Relaxed crystal structures

Ag2ZnAl (Pmm2), relaxed in r2SCAN:
{"group": "Pmm2", "cell": {"a": 3.104, "b": 3.677, "c": 5.623}, "sites": [["Ag", "1a", 0, 0, 0], ["Ag", "1d", 0.5, 0.5, 0.2831], ["Zn", "1a", 0, 0, 0.5097], ["Al", "1d", 0.5, 0.5, 0.7694]]}

Tl2PbBi (P4mm), relaxed in r2SCAN:
{"group": "P4mm", "cell": {"a": 4.115, "c": 7.526}, "sites": [["Tl", "1a", 0, 0, 0], ["Tl", "1b", 0.5, 0.5, 0.2686], ["Pb", "1a", 0, 0, 0.5302], ["Bi", "1b", 0.5, 0.5, 0.7411]]}

Tl2PbBi (P4/mmm), relaxed in r2SCAN:
{"group": "P4/mmm", "cell": {"a": 3.414, "c": 10.684}, "sites": [["Pb", "1a", 0, 0, 0], ["Bi", "1b", 0, 0, 0.5], ["Tl", "2h", 0.5, 0.5, 0.2511]]}

Ag2ZnGa (Pmm2), relaxed in r2SCAN:
{"group": "Pmm2", "cell": {"a": 3.117, "b": 3.78, "c": 5.56}, "sites": [["Ag", "1a", 0, 0, 0], ["Ag", "1d", 0.5, 0.5, 0.2764], ["Zn", "1a", 0, 0, 0.5021], ["Ga", "1d", 0.5, 0.5, 0.7646]]}

Cu2ZnAl (Pmm2), relaxed in r2SCAN:
{"group": "Pmm2", "cell": {"a": 2.942, "b": 3.262, "c": 5.353}, "sites": [["Cu", "1a", 0, 0, 0], ["Cu", "1d", 0.5, 0.5, 0.2491], ["Zn", "1a", 0, 0, 0.4801], ["Al", "1d", 0.5, 0.5, 0.7671]]}

Tl2PbBi (P4mm), relaxed in PBEsol:
{"group": "P4mm", "cell": {"a": 4.039, "c": 7.351}, "sites": [["Tl", "1a", 0, 0, 0], ["Tl", "1b", 0.5, 0.5, 0.2549], ["Pb", "1a", 0, 0, 0.5169], ["Bi", "1b", 0.5, 0.5, 0.7434]]}

Tl2SnSb (P4mm), relaxed in r2SCAN:
{"group": "P4mm", "cell": {"a": 4.003, "c": 7.601}, "sites": [["Tl", "1a", 0, 0, 0], ["Tl", "1b", 0.5, 0.5, 0.2948], ["Sn", "1a", 0, 0, 0.5573], ["Sb", "1b", 0.5, 0.5, 0.7318]]}
